Relaxed structures: Ti2Cr2GaS8

In Ti2Cr2GaS8, one S atom in 16 (next to 2 Cr, 1 Ga and 1 Ti) was replaced by P or Se. All runs used one cell of 26 atoms, in which the atoms and the lattice relaxed.

Ti2Cr2GaS8 (Imm2), spin-polarized, relaxed in r2SCAN:
{"group": "Imm2", "cell": {"a": 7.024, "b": 7.087, "c": 9.859}, "sites": [["Cr", "4d", 0, 0.2419, 0.3771], ["Ga", "2a", 0, 0, 0.0031], ["S", "4c", 0.2332, 0.5, 0.3648], ["S", "4c", 0.2355, 0, 0.3673], ["S", "4d", 0, 0.2508, 0.6189], ["S", "4d", 0, 0.2702, 0.1298], ["Ti", "4c", 0.2171, 0, 0.6015]]}

Ti2Cr2GaS8 (Imm2), spin-polarized, relaxed in PBEsol:
{"group": "Imm2", "cell": {"a": 6.887, "b": 6.943, "c": 9.64}, "sites": [["Cr", "4d", 0, 0.2363, 0.3829], ["Ga", "2a", 0, 0, 0.9985], ["S", "4c", 0.226, 0.5, 0.3636], ["S", "4c", 0.2408, 0, 0.3605], ["S", "4d", 0, 0.2519, 0.6229], ["S", "4d", 0, 0.2686, 0.1337], ["Ti", "4c", 0.2234, 0, 0.5979]]}

P substituting for S (next to 2 Cr, 1 Ga and 1 Ti) in Ti2Cr2GaS8 (Imm2), 1 in 16, spin-polarized, relaxed in r2SCAN:
26
Lattice="-7.0191 0 0.0118 0 -7.0854 0 -0.0164 0 9.8817" pbc="T T T"
Ti -5.095 -3.543 1.03
Ti -1.974 -3.543 1.048
S -3.525 -5.294 1.193
S -3.525 -1.792 1.193
S -0.007 -5.2 1.284
S -0.007 -1.886 1.284
S -5.417 -3.543 3.626
P -1.574 -3.543 3.572
S -1.69 0 3.641
Cr -0.009 -5.372 3.728
Cr -0.009 -1.714 3.728
S -5.29 0 3.66
Ga -3.458 -3.543 4.888
Ti -5.428 0 5.902
Ti -1.613 0 5.92
S -0.023 -5.369 6.112
S -0.023 -1.716 6.112
S -3.537 -5.425 6.254
S -3.537 -1.66 6.254
S -5.147 0 8.546
S -1.9 0 8.548
S -5.196 -3.543 8.601
S -1.864 -3.543 8.586
Cr -3.524 -5.247 8.692
Cr -3.524 -1.838 8.692
Ga -7.021 0 9.885

P substituting for S (next to 2 Cr, 1 Ga and 1 Ti) in Ti2Cr2GaS8 (Imm2), 1 in 16, spin-polarized, relaxed in PBEsol:
26
Lattice="-6.9054 0 0.0114 0 -6.9599 0 -0.016 0 9.662" pbc="T T T"
Ti -5.019 -3.48 0.98
Ti -1.909 -3.48 0.982
S -3.465 -5.218 1.203
S -3.465 -1.742 1.203
S -0.006 -5.102 1.286
S -0.006 -1.858 1.286
S -5.37 -3.48 3.537
P -1.512 -3.48 3.488
S -5.193 0 3.515
S -1.673 0 3.489
Cr -0.007 -5.314 3.687
Cr -0.007 -1.646 3.687
Ga -3.409 -3.48 4.774
Ti -5.347 0 5.761
Ti -1.584 0 5.769
S -0.027 -5.231 6.006
S -0.027 -1.729 6.006
S -3.484 -5.336 6.142
S -3.484 -1.623 6.142
S -5.133 -3.48 8.349
S -1.816 -3.48 8.327
S -5.025 0 8.349
S -1.91 0 8.35
Cr -3.467 -5.13 8.539
Cr -3.467 -1.83 8.539
Ga -6.91 0 9.645

Se substituting for S (next to 2 Cr, 1 Ga and 1 Ti) in Ti2Cr2GaS8 (Imm2), 1 in 16, spin-polarized, relaxed in r2SCAN:
26
Lattice="-7.0563 0 0.0034 0 -7.113 0 -0.0047 0 9.911" pbc="T T T"
Ga -7.055 0 0.035
Ti -1.998 -3.557 0.947
Ti -5.063 -3.557 0.998
S -3.523 -5.328 1.161
S -3.523 -1.785 1.161
S -7.054 -5.195 1.288
S -7.054 -1.918 1.288
S -5.427 -3.557 3.619
Se -1.679 -3.557 3.623
Cr -7.022 -5.42 3.742
Cr -7.022 -1.693 3.742
S -5.353 0 3.662
S -1.636 0 3.651
Ga -3.624 -3.557 5.057
Ti -5.525 0 5.972
Ti -1.525 0 5.965
S -7.051 -5.338 6.131
S -7.051 -1.775 6.131
S -3.543 -5.491 6.263
S -3.543 -1.622 6.263
S -5.19 -3.557 8.6
S -1.885 -3.557 8.559
S -5.181 0 8.58
S -1.886 0 8.571
Cr -3.539 -5.282 8.691
Cr -3.539 -1.831 8.691

Se substituting for S (next to 2 Cr, 1 Ga and 1 Ti) in Ti2Cr2GaS8 (Imm2), 1 in 16, spin-polarized, relaxed in PBEsol:
26
Lattice="-6.9195 0 -0.001 0 -6.9687 0 0.0014 0 9.687" pbc="T T T"
Ti -5.004 -3.484 0.937
Ti -1.914 -3.484 0.885
S -3.454 -5.226 1.172
S -3.454 -1.742 1.172
S -6.918 -5.097 1.294
S -6.918 -1.872 1.294
S -5.373 -3.484 3.521
Se -1.602 -3.484 3.527
S -5.206 0 3.51
S -1.639 0 3.503
Cr -6.88 -5.355 3.713
Cr -6.88 -1.614 3.713
Ga -3.559 -3.484 4.902
Ti -5.369 0 5.801
Ti -1.528 0 5.795
S -6.911 -5.219 6.027
S -6.911 -1.75 6.027
S -3.465 -5.373 6.155
S -3.465 -1.596 6.155
S -5.119 -3.484 8.335
S -1.812 -3.484 8.293
S -5.028 0 8.372
S -1.893 0 8.365
Cr -3.466 -5.137 8.547
Cr -3.466 -1.832 8.547
Ga -0.001 0 9.678
